Relaxed structures: Fm-3m Ag(100) on Pm-3m KMgH3(100)

4 cells of Ag(100) on 2 of KMgH3(100), with [01-1] along [011]; the film is strained by −2.7% and −2.7% in the plane and +3.6% along its normal. The learned potential PET-MAD placed the film on the substrate, for up to three pairs of terminations. DFT then relaxed up to 6 Å on each side of the interface, with the rest of the substrate held and the rest of the film rigid, and the same atoms of each slab alone.

The interface (24 Ag, 30 H, 10 K and 10 Mg atoms), relaxed in r2SCAN+rVV10:
74
Lattice="3.9735 3.9735 0 -3.9735 3.9735 0 0 0 46.08" pbc="T T F"
H 1.977 1.982 6.618
K -0.002 7.941 6.679
Mg -1.986 5.955 8.493
H -0.066 1.938 8.645
H -2.037 3.908 8.649
H 2.034 4.033 8.647
H 0.061 6.008 8.646
Mg 1.986 5.956 8.858
H 1.984 1.985 10.599
K -0.003 3.971 10.595
K 0 7.946 10.633
H 1.984 5.961 10.716
Mg -1.987 1.987 12.627
H 0 1.987 12.627
Mg 1.987 1.987 12.627
H -1.987 3.974 12.627
H 1.987 3.973 12.627
H 0 5.96 12.627
K 0 0 14.614
H -1.987 1.987 14.614
H 1.987 1.987 14.614
K 0 3.974 14.614
Mg -1.987 1.987 16.601
H 0 1.987 16.601
Mg 1.987 1.987 16.601
H -1.987 3.974 16.601
H 1.987 3.973 16.601
H 0 5.96 16.601
K 0 0 18.588
H -1.987 1.987 18.588
H 1.987 1.987 18.588
K 0 3.974 18.588
Mg -1.987 1.987 20.574
H 0 1.987 20.574
Mg 1.987 1.987 20.574
H -1.987 3.974 20.574
H 1.987 3.973 20.574
H 0 5.96 20.574
H 1.987 1.988 22.505
K 0 3.975 22.549
K 0 0.002 22.608
H -1.987 1.988 22.604
Mg 1.988 1.988 24.378
H 0.04 2.029 24.553
H 1.948 3.937 24.554
H -1.945 4.014 24.551
H -0.038 5.922 24.552
Mg -1.987 1.99 24.657
K 0.003 3.974 26.344
H -1.991 2.001 26.709
Ag -1.995 2.027 28.601
Ag -0.018 0.031 28.936
Ag 1.963 2.025 28.985
Ag -0.017 4.023 29.206
Ag -0.04 1.999 31.061
Ag -2.036 3.989 31.062
Ag 1.996 4.039 31.065
Ag -0.002 6.031 31.068
Ag -0.02 0.042 33.196
Ag -2.006 2.029 33.192
Ag 1.965 2.028 33.153
Ag -0.02 4.016 33.165
Ag -0.02 2.029 35.297
Ag -2.006 4.015 35.297
Ag 1.967 4.015 35.297
Ag -0.02 6.002 35.297
Ag -0.026 0.036 37.417
Ag -2.013 2.023 37.417
Ag 1.961 2.023 37.417
Ag -0.026 4.01 37.417
Ag -0.026 2.024 39.504
Ag -2.013 4.011 39.504
Ag 1.961 4.011 39.504
Ag -0.026 5.997 39.504

The slab of Pm-3m KMgH3(100) alone (30 H, 10 K and 10 Mg atoms), relaxed in r2SCAN+rVV10:
50
Lattice="3.9735 3.9735 0 -3.9735 3.9735 0 0 0 33.6" pbc="T T F"
H 1.977 1.982 6.82
K -0.002 7.941 6.881
Mg -1.986 5.955 8.695
H -0.066 1.938 8.847
H 2.034 4.033 8.849
H 0.061 6.008 8.848
H -2.037 3.908 8.851
Mg 1.986 5.956 9.06
H 1.984 1.985 10.801
K -0.003 3.971 10.797
K 0 7.946 10.835
H 1.984 5.961 10.918
Mg -1.987 1.987 12.829
H 0 1.987 12.829
Mg 1.987 1.987 12.829
H -1.987 3.974 12.829
H 1.987 3.973 12.829
H 0 5.96 12.829
K 0 0 14.816
H -1.987 1.987 14.816
H 1.987 1.987 14.816
K 0 3.974 14.816
Mg -1.987 1.987 16.803
H 0 1.987 16.803
Mg 1.987 1.987 16.803
H -1.987 3.974 16.803
H 1.987 3.973 16.803
H 0 5.96 16.803
K 0 0 18.79
H -1.987 1.987 18.79
H 1.987 1.987 18.79
K 0 3.974 18.79
Mg -1.987 1.987 20.776
H 0 1.987 20.776
Mg 1.987 1.987 20.776
H -1.987 3.974 20.776
H 1.987 3.973 20.776
H 0 5.96 20.776
H 1.987 1.988 22.692
K 0.001 0.001 22.816
H -1.987 1.987 22.819
K 0 3.974 22.774
Mg 1.988 1.988 24.547
H 0.062 2.038 24.784
H 1.938 3.913 24.785
H -1.936 4.036 24.784
H -0.06 5.913 24.785
Mg -1.986 1.988 24.918
K 0.002 3.974 26.735
H -1.989 1.992 26.804

The strained slab of Fm-3m Ag(100) alone (24 Ag atoms), relaxed in r2SCAN+rVV10:
24
Lattice="3.9735 3.9735 0 -3.9735 3.9735 0 0 0 24" pbc="T T F"
Ag -0.021 0.042 6.736
Ag -2.007 2.029 6.736
Ag 1.966 2.029 6.736
Ag -0.021 4.016 6.736
Ag -0.021 2.028 8.824
Ag -2.007 4.015 8.824
Ag 1.966 4.015 8.824
Ag -0.021 6.002 8.824
Ag -0.018 0.042 10.943
Ag -2.005 2.029 10.943
Ag 1.968 2.029 10.943
Ag -0.018 4.016 10.943
Ag -0.016 2.03 13.057
Ag -2.003 4.017 13.057
Ag 1.97 4.017 13.057
Ag -0.017 6.004 13.057
Ag -0.023 0.038 15.177
Ag -2.01 2.025 15.177
Ag 1.964 2.025 15.177
Ag -0.023 4.011 15.177
Ag -0.023 2.026 17.264
Ag -2.01 4.012 17.264
Ag 1.964 4.012 17.264
Ag -0.023 5.999 17.264
